Relaxed surfaces of LuGaRu2 (Fm-3m)

Miller indices refer to the conventional cell with roughly a = 6.3 Å. A slab's termination, or an adsorbate's site, needn't be the most stable one. Unless it was free, the lattice is the bulk crystal's, which may come from another functional.

A (311) slab (14 Ga, 14 Lu and 28 Ru atoms), relaxed in r2SCAN with the first 22 atoms held:
56
Lattice="4.4623 0 0 0 14.7996 0 0 0 28.559" pbc="T T F"
Lu 0 0 11.901
Lu 2.231 7.4 11.901
Ru 2.231 4.709 12.377
Ru 0 12.109 12.377
Ga 2.231 2.018 12.852
Ga 0 9.418 12.852
Ru 0 6.727 13.328
Ru 2.231 14.127 13.328
Lu 0 4.036 13.804
Lu 2.231 11.436 13.804
Ru 0 1.345 14.279
Ru 2.231 8.745 14.279
Ga 2.231 6.054 14.755
Ga 0 13.454 14.755
Ru 2.231 3.364 15.231
Ru 0 10.763 15.231
Lu 2.231 0.673 15.707
Lu 0 8.073 15.707
Ru 0 5.382 16.182
Ru 2.231 12.781 16.182
Ga 0 2.691 16.658
Ga 2.231 10.091 16.658
Ru 2.231 4.315 7.445
Lu 2.231 1.208 7.546
Lu 0 6.778 7.947
Ru 0 4.015 8.331
Ru 2.231 13.255 8.778
Ru 0 14.103 8.799
Ru 2.231 6.041 9.324
Ga 2.231 8.649 9.259
Ga 0 1.66 9.353
Lu 0 10.985 9.839
Lu 2.231 3.394 10.093
Ru 2.231 0.572 10.226
Ru 0 8.109 10.319
Ga 0 5.454 10.965
Ga 2.231 12.702 11.197
Ru 2.231 10.119 11.31
Ru 0 2.758 11.513
Ru 0 0.035 17.276
Ru 2.231 7.56 17.366
Lu 2.231 4.749 17.488
Lu 0 12.063 17.627
Ru 2.231 2.043 18.121
Ru 0 9.366 18.389
Ga 2.231 14.275 18.4
Ga 0 6.723 18.587
Ru 0 4.19 19.112
Ru 2.231 10.634 19.093
Lu 0 1.457 19.673
Ru 2.231 5.846 19.84
Ru 0 13.564 19.864
Lu 2.231 8.306 20.117
Ga 2.231 3.429 20.174
Ru 2.231 12.65 20.297
Ga 0 11.031 20.425

A (311) slab (7 Ga, 7 Lu and 14 Ru atoms), relaxed in r2SCAN with the first 10 atoms held:
28
Lattice="4.4623 0 0 -2.2311 7.3998 0 0 0 28.0833" pbc="T T F"
Ru 0 5.382 11.901
Ga 0 2.691 12.377
Ru 0 0 12.852
Lu 2.231 4.709 13.328
Ru 2.231 2.018 13.804
Ga 0 6.727 14.279
Ru 0 4.036 14.755
Lu 0 1.345 15.231
Ru 2.231 6.054 15.707
Ga 2.231 3.364 16.182
Lu 0 0 7.675
Ru 2.231 4.777 8.298
Ga 2.231 1.994 8.757
Ru 0 6.792 9.056
Lu 0 4.014 9.419
Ru 0 1.321 9.968
Ga 2.231 6.071 10.501
Ru 2.231 3.402 10.932
Lu 2.231 0.679 11.457
Ru 2.231 0.76 16.838
Lu 0 5.425 17.036
Ru 0 2.774 17.753
Ga 0 0.147 18.002
Ru 2.231 4.647 18.525
Lu 2.231 2.031 19.302
Ru 0 6.717 19.472
Ga 0 4.239 19.86
Ru 2.231 6.226 20.265

A (110) slab (7 Ga, 7 Lu and 14 Ru atoms), relaxed in r2SCAN:
28
Lattice="4.4623 0 0 0 6.3106 0 0 0 28.6268" pbc="T T F"
Lu 0 0 7.346
Ga 0 3.155 7.705
Ru 2.231 1.748 7.773
Ru 2.231 4.563 7.773
Ga 2.231 0 9.793
Ru 0 1.488 9.752
Ru 0 4.823 9.752
Lu 2.231 3.155 9.992
Lu 0 0 12.048
Ru 2.231 1.538 12.104
Ga 0 3.155 12.091
Ru 2.231 4.772 12.104
Ga 2.231 0 14.313
Ru 0 1.564 14.313
Lu 2.231 3.155 14.313
Ru 0 4.747 14.313
Ru 2.231 1.538 16.523
Ga 0 3.155 16.536
Ru 2.231 4.772 16.523
Lu 0 0 16.579
Lu 2.231 3.155 18.635
Ga 2.231 0 18.834
Ru 0 1.488 18.875
Ru 0 4.823 18.875
Ru 2.231 1.748 20.853
Ga 0 3.155 20.922
Ru 2.231 4.563 20.853
Lu 0 0 21.28

A (331) slab (16 Ga, 16 Lu and 32 Ru atoms), relaxed in r2SCAN with the first 22 atoms held:
64
Lattice="8.9245 0 0 2.2311 9.7253 0 0 0 26.822" pbc="T T F"
Ru 2.231 2.559 11.601
Ru 6.693 2.559 11.601
Lu 4.462 1.024 11.963
Lu 8.925 1.024 11.963
Ru 4.462 9.213 12.325
Ru 8.925 9.213 12.325
Ga 2.231 7.678 12.687
Ga 6.693 7.678 12.687
Ru 4.462 6.142 13.049
Ru 8.925 6.142 13.049
Lu 2.231 4.607 13.411
Lu 6.693 4.607 13.411
Ru 4.462 3.071 13.773
Ru 8.925 3.071 13.773
Ga 2.231 1.536 14.135
Ga 6.693 1.536 14.135
Ru 0 0 14.497
Ru 4.462 0 14.497
Lu 4.462 8.19 14.859
Lu 8.925 8.19 14.859
Ru 2.231 6.654 15.221
Ru 6.693 6.654 15.221
Lu 0.031 0.059 7.763
Lu 6.511 2.888 7.878
Ga 6.709 6.533 8.039
Ru 4.618 8.13 8.224
Ru 8.75 8.137 8.18
Ga 2.206 6.689 8.564
Ru 4.617 5.209 8.814
Ru 8.777 5.161 8.807
Lu 2.262 3.537 8.953
Ru 6.686 9.208 9.022
Ru 8.701 2.214 9.449
Ru 4.584 1.936 9.497
Ga 2.107 0.577 9.847
Ga 6.802 0.483 9.869
Ru 6.715 4.429 9.922
Ru 2.232 8.674 10.151
Lu 4.722 7.147 10.586
Lu 8.664 7.145 10.565
Ru 2.233 5.64 10.857
Ga 4.329 4.059 11.271
Ga 9.077 4.104 11.315
Ga 8.772 5.11 15.507
Ga 4.595 5.155 15.551
Ru 6.691 3.573 15.965
Lu 4.203 2.066 16.236
Lu 9.185 2.068 16.257
Ru 6.693 0.54 16.671
Ru 2.21 4.784 16.9
Ga 6.818 8.637 16.975
Ga 2.123 8.73 16.953
Ru 4.34 7.277 17.325
Ru 9.148 6.999 17.373
Ru 2.238 0.005 17.8
Lu 6.662 5.676 17.869
Ru 4.308 4.004 18.008
Ru 9.072 4.053 18.015
Ga 6.719 2.525 18.258
Ru 4.307 1.083 18.598
Ru 9.099 1.077 18.642
Ga 2.216 2.68 18.783
Lu 2.413 6.325 18.944
Lu 8.894 9.154 19.059

A (100) slab (10 Ga, 10 Lu and 20 Ru atoms), relaxed in r2SCAN:
40
Lattice="4.4623 0 0 0 8.9245 0 0 0 31.0164" pbc="T T F"
Ru 2.231 7.784 7.389
Ru 0 6.902 7.857
Lu 0 0.247 9.023
Lu 0 4.374 9.055
Ga 2.231 6.573 9.437
Ga 2.231 2.245 9.53
Ru 0 6.73 10.622
Ru 2.231 4.42 10.728
Ru 2.231 8.895 10.697
Ru 0 2.282 10.771
Ga 0 4.517 12.295
Ga 0 8.891 12.27
Lu 2.231 2.203 12.445
Lu 2.231 6.682 12.361
Ru 0 6.691 13.938
Ru 2.231 8.904 13.932
Ru 0 2.243 13.969
Ru 2.231 4.475 13.952
Lu 0 0 15.508
Ga 2.231 2.216 15.52
Lu 0 4.462 15.508
Ga 2.231 6.708 15.497
Ru 0 6.681 17.047
Ru 2.231 0.02 17.084
Ru 0 2.234 17.078
Ru 2.231 4.45 17.064
Lu 2.231 6.722 18.571
Ga 0 0.034 18.747
Lu 2.231 2.242 18.656
Ga 0 4.408 18.721
Ru 0 6.643 20.246
Ru 2.231 0.029 20.319
Ru 2.231 4.504 20.289
Ru 0 2.195 20.395
Ga 2.231 6.679 21.487
Ga 2.231 2.352 21.579
Lu 0 4.551 21.962
Lu 0 8.678 21.994
Ru 0 2.023 23.159
Ru 2.231 1.14 23.627

A (210) slab (16 Ga, 16 Lu and 32 Ru atoms), relaxed in r2SCAN with the first 20 atoms held:
64
Lattice="6.3106 0 0 0 14.1109 0 0 0 26.5287" pbc="T T F"
Ru 1.578 3.528 11.853
Ru 4.733 3.528 11.853
Ru 1.578 10.583 11.853
Ru 4.733 10.583 11.853
Lu 0 1.411 12.559
Ga 3.155 1.411 12.559
Ga 0 8.467 12.559
Lu 3.155 8.467 12.559
Ru 1.578 6.35 13.264
Ru 4.733 6.35 13.264
Ru 1.578 13.405 13.264
Ru 4.733 13.405 13.264
Ga 0 4.233 13.97
Lu 3.155 4.233 13.97
Lu 0 11.289 13.97
Ga 3.155 11.289 13.97
Ru 1.578 2.117 14.675
Ru 4.733 2.117 14.675
Ru 1.578 9.172 14.675
Ru 4.733 9.172 14.675
Lu 0 13.391 7.694
Ru 1.25 1.799 8.008
Ru 5.061 1.799 8.008
Ga 3.155 14.07 8.09
Lu 3.155 6.94 8.323
Ga 0 6.91 8.546
Ru 1.46 4.918 9.032
Ru 4.85 4.918 9.032
Ru 1.799 12.13 9.207
Ru 4.511 12.13 9.207
Lu 0 9.948 9.544
Lu 3.155 2.841 9.714
Ga 0 3 9.928
Ga 3.155 9.88 9.854
Ru 1.274 0.589 10.066
Ru 5.037 0.589 10.066
Ru 1.596 7.802 10.335
Ru 4.715 7.802 10.335
Ga 3.155 5.619 11.059
Lu 0 5.691 11.195
Ga 0 12.568 11.201
Lu 3.155 12.828 11.28
Lu 0 6.927 15.248
Ga 3.155 7.187 15.328
Lu 3.155 14.064 15.333
Ga 0 0.025 15.469
Ru 1.559 11.953 16.194
Ru 4.751 11.953 16.194
Ru 1.882 5.055 16.462
Ru 4.429 5.055 16.462
Ga 3.155 2.645 16.601
Ga 0 9.876 16.675
Lu 0 2.804 16.815
Lu 3.155 9.807 16.985
Ru 1.356 7.625 17.322
Ru 4.954 7.625 17.322
Ru 1.695 0.726 17.496
Ru 4.616 0.726 17.496
Ga 3.155 12.845 17.983
Lu 0 12.816 18.205
Ga 0 5.686 18.438
Ru 1.906 3.845 18.521
Ru 4.405 3.845 18.521
Lu 3.155 6.364 18.835

A (100) slab (20 Ga, 20 Lu and 40 Ru atoms), relaxed in r2SCAN with the first 32 atoms held:
80
Lattice="8.9245 0 0 4.4623 8.9245 0 0 0 29.4388" pbc="T T F"
Lu 0 0 12.353
Lu 4.462 0 12.353
Ga 2.231 2.231 12.353
Ga 6.693 2.231 12.353
Lu 4.462 4.462 12.353
Lu 8.925 4.462 12.353
Ga 6.693 6.693 12.353
Ga 11.156 6.693 12.353
Ru 2.231 0 13.931
Ru 6.693 0 13.931
Ru 4.462 2.231 13.931
Ru 8.925 2.231 13.931
Ru 2.231 4.462 13.931
Ru 6.693 4.462 13.931
Ru 4.462 6.693 13.931
Ru 8.925 6.693 13.931
Ga 0 0 15.508
Ga 4.462 0 15.508
Lu 2.231 2.231 15.508
Lu 6.693 2.231 15.508
Ga 4.462 4.462 15.508
Ga 8.925 4.462 15.508
Lu 6.693 6.693 15.508
Lu 11.156 6.693 15.508
Ru 2.231 0 17.086
Ru 6.693 0 17.086
Ru 4.462 2.231 17.086
Ru 8.925 2.231 17.086
Ru 2.231 4.462 17.086
Ru 6.693 4.462 17.086
Ru 4.462 6.693 17.086
Ru 8.925 6.693 17.086
Ru 0.88 0 7.141
Ru 3.241 0 7.276
Ru 3.999 2.341 7.533
Ru 8.461 6.584 7.533
Ru 8.805 2.305 7.84
Ru 7.267 4.363 7.789
Ru 2.805 4.562 7.789
Ru 4.343 6.62 7.84
Lu 6.4 1.758 8.58
Lu 10.862 7.167 8.58
Ga 4.821 4.331 9.131
Ga 9.284 4.593 9.131
Lu 2.114 2.112 9.25
Lu 6.576 6.813 9.25
Ga 8.848 0 9.392
Ga 4.288 0 9.504
Ru 8.571 2.305 10.54
Ru 6.942 4.128 10.46
Ru 2.48 4.796 10.46
Ru 4.109 6.62 10.54
Ru 6.633 0 10.696
Ru 4.49 2.276 10.665
Ru 8.953 6.649 10.665
Ru 2.179 0 10.917
Lu 0 0 18.627
Lu 4.462 0 18.626
Lu 4.461 4.462 18.628
Lu 8.924 4.463 18.628
Ga 2.229 2.231 18.727
Ga 6.694 2.232 18.726
Ga 6.692 6.694 18.727
Ga 11.157 6.693 18.726
Ru 2.23 0 20.339
Ru 6.692 0 20.336
Ru 4.461 2.231 20.338
Ru 8.923 2.23 20.336
Ru 2.231 4.462 20.336
Ru 6.693 4.463 20.336
Ru 4.461 6.695 20.336
Ru 8.923 6.693 20.338
Ga 4.463 0 21.554
Ga 8.922 0 21.556
Ga 4.462 4.463 21.556
Ga 8.924 4.461 21.556
Lu 2.23 2.233 21.887
Lu 6.692 2.231 21.887
Lu 6.693 6.692 21.887
Lu 11.154 6.693 21.887
